Relaxed structures: Ge0.875Sn0.125/Ge0.90625Sn0.09375 on Si0.5Ge0.5(001)

Each layer is strained to the substrate's lattice, and an alloy is one quasirandom cell.

A superlattice of the two layers (Ge88Sn8), relaxed in r2SCAN:
96
Lattice="7.8362 0 0 0 7.8362 0 0 0 35.4653" pbc="T T T"
Ge 3.934 0.003 0.749
Ge 3.949 3.913 0.736
Ge 7.805 3.955 0.727
Ge 7.825 7.794 0.74
Ge 1.95 3.951 2.122
Ge 5.887 3.931 2.221
Ge 1.953 7.801 2.177
Ge 5.889 7.816 2.216
Ge 1.878 1.986 3.516
Ge 5.964 1.953 3.631
Ge 1.981 5.844 3.648
Ge 5.862 5.874 3.705
Ge 0.057 1.981 5.1
Sn 3.869 1.975 5.117
Ge 0.028 5.853 5.097
Ge 3.896 5.842 5.171
Ge 0.107 7.825 6.501
Ge 0.032 3.928 6.598
Ge 3.791 7.758 6.633
Ge 3.904 3.973 6.732
Sn 5.907 0.051 8.05
Ge 5.925 3.899 8.074
Ge 1.907 7.792 8.141
Ge 1.927 3.951 8.156
Ge 1.881 1.951 9.546
Ge 5.979 2.056 9.623
Ge 1.936 5.875 9.676
Sn 5.873 5.813 9.774
Ge 0.034 1.978 11.137
Sn 3.908 1.975 11.142
Ge 0.107 5.865 11.245
Ge 3.791 5.862 11.269
Ge 0.025 0.009 12.622
Ge 0.053 3.913 12.652
Ge 3.893 7.781 12.737
Ge 3.865 3.972 12.769
Ge 5.914 3.954 14.091
Ge 5.914 7.799 14.101
Ge 1.919 3.923 14.204
Ge 1.92 7.833 14.158
Ge 5.96 1.964 15.484
Ge 1.872 1.948 15.589
Ge 1.931 5.888 15.647
Ge 5.904 5.87 15.609
Sn 3.951 1.961 17.077
Ge 7.801 1.96 17.067
Ge 3.93 5.875 17.065
Ge 7.822 5.876 17.106
Ge 7.805 0.008 18.533
Ge 7.822 3.91 18.546
Ge 3.93 4.01 18.614
Ge 3.948 7.742 18.6
Ge 1.945 3.928 20.009
Ge 5.89 3.943 20.048
Ge 1.946 7.826 19.954
Ge 5.89 7.808 20.052
Ge 1.977 1.93 21.415
Ge 1.928 5.906 21.424
Ge 5.862 1.958 21.471
Ge 5.903 5.875 21.534
Ge 0.026 1.932 22.866
Ge 3.895 1.936 22.923
Ge 0.049 5.895 22.943
Ge 3.866 5.898 22.892
Ge 0.108 3.886 24.291
Ge 3.803 3.931 24.314
Ge 0.026 0.022 24.385
Ge 3.896 7.818 24.407
Sn 5.888 3.972 25.794
Ge 5.895 7.8 25.807
Ge 1.946 0.024 25.892
Ge 1.94 3.885 25.874
Ge 1.884 5.869 27.286
Ge 1.958 1.958 27.404
Ge 5.98 5.971 27.368
Sn 5.86 1.884 27.501
Ge 0.038 5.897 28.871
Sn 3.908 5.891 28.876
Ge 0.108 1.947 28.979
Ge 3.794 1.941 29.002
Ge 0.025 3.942 30.367
Ge 0.055 7.817 30.398
Ge 3.866 0.056 30.49
Ge 3.896 3.857 30.457
Ge 5.897 0.022 31.823
Ge 5.897 3.895 31.834
Ge 1.941 3.927 31.888
Ge 1.939 7.828 31.936
Ge 1.931 1.97 33.349
Ge 5.91 1.952 33.31
Ge 5.867 5.882 33.252
Ge 1.967 5.866 33.351
Ge 3.933 1.957 34.749
Ge 7.805 5.876 34.72
Ge 7.825 1.956 34.809
Ge 3.948 5.877 34.763
